Relaxed surfaces of InI (Cmcm)

Miller indices refer to the conventional cell with roughly a = 4.8 Å, b = 12.7 Å, c = 4.9 Å. A slab's termination, or an adsorbate's site, needn't be the most stable one. Unless it was free, the lattice is the bulk crystal's, which may come from another functional.

A (010) slab (4 I and 4 In atoms), relaxed in r2SCAN+rVV10:
8
Lattice="4.7766 0 0 0 4.8044 0 0 0 24.5125" pbc="T T F"
In 0 3.603 7.233
I 2.388 1.201 7.782
I 0 3.603 10.411
In 2.388 1.201 10.985
In 2.388 3.603 13.527
I 0 1.201 14.102
I 2.388 3.603 16.73
In 0 1.201 17.279

A (131) slab (12 I and 12 In atoms), relaxed in r2SCAN+rVV10:
24
Lattice="6.7748 0 0 -1.7231 8.1404 0 0 0 29.9522" pbc="T T F"
In 2.559 0.831 7.372
I 5.928 1.178 7.595
I 2.549 3.359 9.237
In 5.92 3.578 9.64
In 4.214 6.776 9.781
I 0.874 7.29 10.168
I 5.954 1.188 11.865
In 2.549 1.679 12.169
In 0.835 4.712 12.489
I 4.225 5.157 12.833
I 0.834 7.209 14.466
In 4.223 7.652 14.884
In 4.196 2.603 15.068
I 0.81 3.045 15.487
I 4.194 5.097 17.119
In 0.81 5.542 17.463
In 0.819 0.435 17.783
I 4.189 0.926 18.087
I 0.771 2.965 19.784
In 4.205 3.479 20.171
In 2.499 6.677 20.312
I -0.905 6.896 20.715
I 4.215 0.936 22.357
In 0.808 1.284 22.58

A (201) slab (14 I and 14 In atoms), relaxed in r2SCAN+rVV10:
28
Lattice="8.3208 0 0 -1.4016 8.2019 0 0 0 28.2412" pbc="T T F"
I 4.17 1.908 7.221
In 6.744 0.022 7.484
I -0.082 2.774 8.257
In 5.626 4.604 8.281
I -0.017 6.931 9.259
In 2.347 4.829 9.494
In 2.96 1.493 10.13
I 4.107 7.711 10.44
I 5.536 3.696 11.387
In -0.231 1.664 11.505
In 7.184 6.564 12.366
I 1.316 4.468 12.51
I 2.799 0.367 13.6
In 3.94 6.602 13.703
In 4.318 3.187 14.538
I 6.86 1.22 14.641
I 6.942 5.321 15.731
In 1.074 3.225 15.876
In 0.169 8.126 16.736
I 2.722 6.093 16.855
I 4.151 2.079 17.801
In 6.7 0.094 18.111
In 5.912 4.96 18.747
I -0.045 2.858 18.982
In 2.632 5.185 19.96
I 0.019 7.015 19.984
In 2.916 1.566 20.757
I 4.088 7.881 21.02

A (110) slab (8 I and 8 In atoms), relaxed in r2SCAN+rVV10:
16
Lattice="4.8044 0 0 0 6.7936 0 0 0 31.3314" pbc="T T F"
In 1.201 2.689 7.472
I 1.201 5.937 8.201
I 3.603 2.604 9.622
In 3.603 5.795 10.432
In 1.201 1.06 11.863
I 1.201 4.202 12.72
I 3.603 0.909 14.122
In 3.603 4.033 15.005
In 1.201 6.195 16.326
I 1.201 2.526 17.209
I 3.603 6.027 18.612
In 3.603 2.375 19.468
In 1.201 4.434 20.9
I 1.201 0.831 21.709
I 3.603 4.292 23.131
In 3.603 0.746 23.859

A (150) slab (14 I and 14 In atoms), relaxed in r2SCAN+rVV10:
28
Lattice="4.8044 0 0 0 13.5296 0 0 0 31.301" pbc="T T F"
I 3.603 11.602 7.328
In 1.201 9.371 7.698
I 3.603 7.296 9.463
In 1.201 4.991 9.998
In 3.603 12.727 10.174
I 1.201 10.566 10.744
I 3.603 3.039 11.683
In 1.201 0.711 12.255
In 3.603 8.602 12.333
I 1.201 6.328 12.912
I 3.603 12.335 13.902
In 1.201 9.962 14.501
In 3.603 4.443 14.556
I 1.201 2.105 15.117
I 3.603 8.09 16.184
In 1.201 5.752 16.745
In 3.603 0.233 16.8
I 1.201 11.39 17.399
I 3.603 3.867 18.389
In 1.201 1.593 18.968
In 3.603 9.484 19.046
I 1.201 7.156 19.618
I 3.603 13.159 20.557
In 1.201 10.997 21.126
In 3.603 5.204 21.303
I 1.201 2.899 21.838
In 3.603 0.825 23.603
I 1.201 12.123 23.973

A (201) slab (28 I and 28 In atoms), relaxed in r2SCAN+rVV10:
56
Lattice="10.7306 0 0 0 12.7199 0 0 0 29.3105" pbc="T T F"
I 9.494 4.448 7.198
In 9.727 1.349 7.426
I 2.033 1.841 8.26
In 1.862 5.092 8.293
I 7.393 8.294 8.283
In 7.552 11.41 8.555
I 5.277 4.439 9.261
I 10.638 10.898 9.322
In 10.413 7.696 9.376
In 5.163 1.289 9.484
In 8.374 5.069 10.114
I 3.158 8.235 10.328
I 8.522 1.825 10.425
In 3.076 11.356 10.582
In 6.342 7.635 11.264
I 1.005 4.508 11.368
In 1.032 1.291 11.457
I 6.408 10.892 11.53
In 4.33 5.081 12.337
I 4.248 1.838 12.513
I 9.608 8.235 12.461
In 9.666 11.465 12.61
In 2.191 7.585 13.442
I 7.446 4.466 13.564
I 2.124 10.834 13.611
In 7.536 1.283 13.685
In 10.653 5.114 14.539
I 10.709 1.9 14.657
I 5.313 8.26 14.653
In 5.368 11.474 14.771
In 8.485 7.643 15.626
I 3.167 4.474 15.699
I 8.576 10.826 15.747
In 3.1 1.225 15.869
In 6.356 5.105 16.7
I 6.413 1.875 16.849
I 1.043 8.197 16.797
In 0.96 11.441 16.973
I 9.614 4.532 17.78
In 4.259 7.651 17.854
I 4.286 10.868 17.942
In 9.68 1.275 18.047
In 2.215 4.996 18.728
I 7.5 8.185 18.886
I 2.133 1.876 18.982
In 7.647 11.429 19.197
In 0.128 7.649 19.827
In 5.609 1.336 19.934
I 5.384 4.538 19.988
I 0.014 10.799 20.049
In 8.469 5.05 20.756
I 8.628 1.934 21.027
In 3.429 11.452 21.017
I 3.258 8.201 21.05
In 6.294 7.709 21.884
I 6.527 10.808 22.113

A (150) slab (14 I and 14 In atoms), relaxed in r2SCAN+rVV10:
28
Lattice="4.8044 0 0 0 13.5296 0 0 0 29.0556" pbc="T T F"
I 3.603 11.453 7.211
In 1.201 9.319 7.642
I 1.201 1.217 8.368
In 3.603 3.335 8.437
I 3.603 7.266 9.473
In 3.603 12.844 9.946
In 1.201 5.124 10.053
I 1.201 10.53 10.681
I 3.603 3.001 11.64
In 1.201 0.523 12.205
In 3.603 8.743 12.281
I 1.201 6.335 12.903
I 3.603 12.299 13.979
In 1.201 9.962 14.482
In 3.603 4.449 14.573
I 1.201 2.112 15.076
I 3.603 8.076 16.153
In 1.201 5.669 16.775
In 3.603 0.358 16.851
I 1.201 11.41 17.415
I 3.603 3.881 18.374
In 3.603 9.287 19.003
In 1.201 1.568 19.11
I 1.201 7.145 19.582
In 1.201 11.076 20.619
I 3.603 13.194 20.688
In 3.603 5.093 21.414
I 1.201 2.958 21.845

A (101) slab (14 I and 14 In atoms), relaxed in r2SCAN+rVV10:
28
Lattice="6.7748 0 0 0 12.7199 0 0 0 26.1958" pbc="T T F"
I 4.459 4.406 7.306
In 0.563 5.625 7.379
I 2.657 10.926 8.821
In 2.739 7.805 8.984
I 6.021 8.269 8.951
In 5.799 11.597 9.11
In 4.274 4.996 10.289
I 0.952 4.494 10.403
In 1.065 1.253 10.713
I 4.309 1.861 10.696
In 5.775 7.352 12.164
I 2.565 8.222 12.156
I 5.924 10.807 12.29
In 2.571 11.392 12.252
In 4.243 1.328 13.944
I 0.89 1.913 13.905
I 4.249 4.498 14.04
In 1.039 5.368 14.032
I 2.505 10.859 15.5
In 5.749 11.466 15.483
I 5.862 8.226 15.793
In 2.54 7.723 15.906
In 1.015 1.123 17.085
I 0.793 4.451 17.244
In 4.075 4.915 17.212
I 4.157 1.794 17.375
In 6.251 7.095 18.816
I 2.355 8.314 18.89

A (131) slab (12 I and 12 In atoms), relaxed in r2SCAN+rVV10:
24
Lattice="6.7748 0 0 -1.7231 8.1404 0 0 0 28.5457" pbc="T T F"
I 2.611 3.274 7.219
In 3.981 6.428 7.777
In -0.335 3.991 7.94
I 0.923 7.214 8.237
I 6.056 1.184 9.695
In 2.698 1.676 9.977
In 0.975 4.668 10.741
I 4.215 5.207 10.809
I 0.86 7.19 12.52
In 4.351 7.864 12.684
In 4.125 2.517 13.016
I 0.856 3.022 13.517
I 4.195 5.118 15.029
In 0.927 5.624 15.53
In 0.701 0.276 15.861
I 4.192 0.951 16.026
I 0.837 2.934 17.737
In 4.077 3.472 17.804
In 2.353 6.464 18.568
I -1.005 6.957 18.851
I 4.128 0.927 20.309
In 5.387 4.149 20.606
In 1.071 1.713 20.769
I 2.44 4.867 21.326

A (110) slab (8 I and 8 In atoms), relaxed in r2SCAN+rVV10:
16
Lattice="4.8044 0 0 0 6.7936 0 0 0 30.9334" pbc="T T F"
I 3.603 2.842 7.191
In 3.603 5.658 8.643
In 1.201 1.438 8.831
I 1.201 4.273 10.412
I 3.603 0.963 11.583
In 3.603 3.884 12.969
In 1.201 6.391 13.49
I 1.201 2.523 14.836
I 3.603 6.026 16.097
In 3.603 2.158 17.443
In 1.201 4.666 17.965
I 1.201 0.793 19.35
I 3.603 4.276 20.521
In 3.603 0.318 22.102
In 1.201 2.892 22.29
I 1.201 5.708 23.742

A (001) slab (6 I and 6 In atoms), relaxed in r2SCAN+rVV10:
12
Lattice="4.7766 0 0 -2.3883 6.3599 0 0 0 26.351" pbc="T T F"
I 0 4.608 7.23
In 0 1.484 7.423
In 2.388 5.167 9.466
I 2.388 1.955 9.644
I 0 4.508 11.963
In 0 1.284 12.073
In 2.388 5.076 14.278
I 2.388 1.852 14.388
I 0 4.405 16.707
In 0 1.193 16.885
In 2.388 4.876 18.928
I 2.388 1.752 19.121

A (010) slab (6 I and 6 In atoms), relaxed in r2SCAN+rVV10 with the first 4 atoms held:
12
Lattice="4.7766 0 0 0 4.8044 0 0 0 30.8725" pbc="T T F"
In 2.388 3.603 13.53
I 0 1.201 14.096
I 2.388 3.603 16.777
In 0 1.201 17.343
In 0 3.603 7.233
I 2.388 1.201 7.782
I 0 3.603 10.411
In 2.388 1.201 10.985
In 0 3.603 19.887
I 2.388 1.201 20.462
I 0 3.603 23.09
In 2.388 1.201 23.639

A (111) slab (14 I and 14 In atoms), relaxed in r2SCAN+rVV10 with the first 8 atoms held:
28
Lattice="6.7748 0 0 1.6839 6.5816 0 0 0 34.9608" pbc="T T F"
I 7.627 4.15 14.552
In 4.239 4.697 14.698
In 4.259 0.141 16.99
I 0.871 0.688 17.135
I 4.259 3.278 17.825
In 7.646 3.825 17.971
In 2.575 5.851 20.263
I 5.962 6.398 20.409
In 0.898 2.76 7.371
I 4.382 3.344 7.376
I 7.75 5.927 8.065
In 4.331 6.324 8.294
In 4.324 1.928 10.358
I 0.94 2.497 10.596
I 4.309 5.026 11.279
In 7.687 5.669 11.398
In 0.87 1.042 13.769
I 4.257 1.609 13.888
I 0.874 2.358 21.073
In 4.26 2.925 21.191
In 5.902 4.879 23.562
I 2.505 5.522 23.682
I 4.19 1.47 24.364
In 0.806 2.038 24.603
In 2.483 4.225 26.667
I 5.838 4.621 26.896
I 0.748 0.623 27.585
In 4.232 1.207 27.589
